Relaxed crystal structures

LaRu2 (P63/mmc), relaxed in PBEsol:
{"group": "P6_3/mmc", "cell": {"a": 5.288, "c": 9.047}, "sites": [["La", "4f", "1/3", "2/3", 0.0679], ["Ru", "2a", 0, 0, 0], ["Ru", "6h", 0.8316, 0.6632, 0.25]]}

CaRu2 (P63/mmc), relaxed in PBEsol:
{"group": "P6_3/mmc", "cell": {"a": 5.219, "c": 8.702}, "sites": [["Ca", "4f", "1/3", "2/3", 0.0658], ["Ru", "2a", 0, 0, 0], ["Ru", "6h", 0.8284, 0.6568, 0.25]]}

ThRu2 (P63/mmc), relaxed in PBEsol:
{"group": "P6_3/mmc", "cell": {"a": 5.322, "c": 8.841}, "sites": [["Th", "4f", "1/3", "2/3", 0.0698], ["Ru", "2a", 0, 0, 0], ["Ru", "6h", 0.8311, 0.6622, 0.25]]}

Y2Ru3Al (P63/mmc), relaxed in PBEsol:
{"group": "P6_3/mmc", "cell": {"a": 5.373, "c": 8.384}, "sites": [["Y", "4f", "1/3", "2/3", 0.0669], ["Al", "2a", 0, 0, 0], ["Ru", "6h", 0.8293, 0.6586, 0.25]]}
